Relaxed surfaces of Ag3Sb (Pmmn)

Miller indices refer to the conventional cell with roughly a = 4.9 Å, b = 6.0 Å, c = 5.3 Å. A slab's termination, or an adsorbate's site, needn't be the most stable one. Unless it was free, the lattice is the bulk crystal's, which may come from another functional.

A (100) slab with S added as an adsorbate (24 Ag, 1 S and 8 Sb atoms), relaxed in RPBE with the first 16 atoms held:
33
Lattice="5.4325 6.1392 0 -5.4325 6.1392 0 0 0 21.8653" pbc="T T F"
Sb 0.966 4.604 5.94
Sb 0.966 10.744 5.94
Ag 0.961 1.535 5.967
Ag -1.869 3.108 5.996
Ag -1.869 6.101 5.996
Ag 3.563 6.101 5.996
Ag 0.961 7.674 5.967
Ag -1.869 9.247 5.996
Sb -0.926 1.535 8.321
Sb -0.926 7.674 8.321
Ag 1.86 3.114 8.483
Ag -0.825 4.604 8.475
Ag -3.572 6.095 8.483
Ag 1.86 6.095 8.483
Ag 1.86 9.253 8.483
Ag -0.825 10.744 8.475
Ag -1.808 2.998 10.836
Ag -1.846 6.135 10.822
Ag 0.919 7.694 10.834
Ag 0.897 1.564 10.909
Ag 3.617 6.12 10.931
Ag -1.829 9.132 11.001
Sb 0.941 4.665 11.097
Sb 0.857 10.728 11.078
Ag -3.471 6.177 13.302
Ag 1.921 9.216 13.329
Sb -0.87 1.646 13.365
Ag 1.923 6.286 13.414
Ag 1.731 3.219 13.54
Ag -0.975 4.6 13.531
Sb -0.803 7.496 13.455
Ag -0.817 11.15 13.878
S -1.732 9.192 15.11

A (100) slab with S added as an adsorbate (24 Ag, 1 S and 8 Sb atoms), relaxed in RPBE with the first 16 atoms held:
33
Lattice="5.4325 6.1392 0 -5.4325 6.1392 0 0 0 21.8653" pbc="T T F"
Sb 0.966 4.604 5.94
Sb 0.966 10.744 5.94
Ag 0.961 1.535 5.967
Ag -1.869 3.108 5.996
Ag -1.869 6.101 5.996
Ag 3.563 6.101 5.996
Ag 0.961 7.674 5.967
Ag -1.869 9.247 5.996
Sb -0.926 1.535 8.321
Sb -0.926 7.674 8.321
Ag 1.86 3.114 8.483
Ag -0.825 4.604 8.475
Ag -3.572 6.095 8.483
Ag 1.86 6.095 8.483
Ag 1.86 9.253 8.483
Ag -0.825 10.744 8.475
Ag -1.807 3.027 10.836
Ag -1.807 6.182 10.836
Ag 0.926 1.576 10.911
Ag 0.926 7.633 10.911
Sb 0.997 4.605 10.982
Ag 3.603 6.167 10.975
Ag -1.83 9.181 10.974
Sb 0.89 10.743 11.072
Sb -0.882 1.622 13.337
Ag -0.946 4.604 13.34
Ag -3.488 6.182 13.335
Sb -0.882 7.587 13.337
Ag 1.945 9.165 13.335
Ag -0.7 10.742 13.534
Ag 1.635 2.984 13.701
Ag 1.635 6.225 13.702
S 2.853 4.604 15.126

A (100) slab with S added as an adsorbate (24 Ag, 1 S and 8 Sb atoms), relaxed in RPBE with the first 16 atoms held:
33
Lattice="5.4325 6.1392 0 -5.4325 6.1392 0 0 0 21.8653" pbc="T T F"
Sb 0.966 4.604 5.94
Sb 0.966 10.744 5.94
Ag 0.961 1.535 5.967
Ag -1.869 3.108 5.996
Ag -1.869 6.101 5.996
Ag 3.563 6.101 5.996
Ag 0.961 7.674 5.967
Ag -1.869 9.247 5.996
Sb -0.926 1.535 8.321
Sb -0.926 7.674 8.321
Ag 1.86 3.114 8.483
Ag -0.825 4.604 8.475
Ag -3.572 6.095 8.483
Ag 1.86 6.095 8.483
Ag 1.86 9.253 8.483
Ag -0.825 10.744 8.475
Ag 0.847 1.535 10.918
Ag -1.873 3.01 10.898
Ag -1.859 6.174 10.886
Ag 3.56 6.197 10.898
Ag 0.865 7.674 10.886
Ag -1.86 9.174 10.886
Sb 0.932 4.674 11.059
Sb 0.933 10.675 11.06
Ag -1.087 4.629 13.34
Ag -1.088 10.719 13.341
Sb -0.877 1.536 13.381
Ag 1.615 3.137 13.512
Ag -3.82 6.073 13.514
Ag 1.872 6.104 13.458
Sb -1.481 7.673 13.518
Ag 1.871 9.247 13.46
S 0.584 7.674 14.943

A (100) slab (24 Ag and 8 Sb atoms), relaxed in RPBE with the first 16 atoms held:
32
Lattice="5.4325 6.1392 0 -5.4325 6.1392 0 0 0 21.8653" pbc="T T F"
Sb 0.966 4.604 5.94
Sb 0.966 10.744 5.94
Ag 0.961 1.535 5.967
Ag -1.869 3.108 5.996
Ag -1.869 6.101 5.996
Ag 3.563 6.101 5.996
Ag 0.961 7.674 5.967
Ag -1.869 9.247 5.996
Sb -0.926 1.535 8.321
Sb -0.926 7.674 8.321
Ag 1.86 3.114 8.483
Ag -0.825 4.604 8.475
Ag -3.572 6.095 8.483
Ag 1.86 6.095 8.483
Ag 1.86 9.253 8.483
Ag -0.825 10.744 8.475
Ag 0.837 1.538 10.892
Ag -1.855 3.03 10.888
Ag -1.857 6.188 10.887
Ag 3.578 6.189 10.887
Ag 0.838 7.675 10.892
Ag -1.853 9.169 10.887
Sb 0.92 4.608 11.042
Sb 0.922 10.747 11.041
Sb -0.978 1.543 13.434
Ag 1.868 3.045 13.376
Ag -0.96 4.611 13.404
Ag -3.569 6.179 13.377
Ag 1.869 6.179 13.375
Sb -0.978 7.681 13.433
Ag 1.865 9.183 13.379
Ag -0.956 10.75 13.404
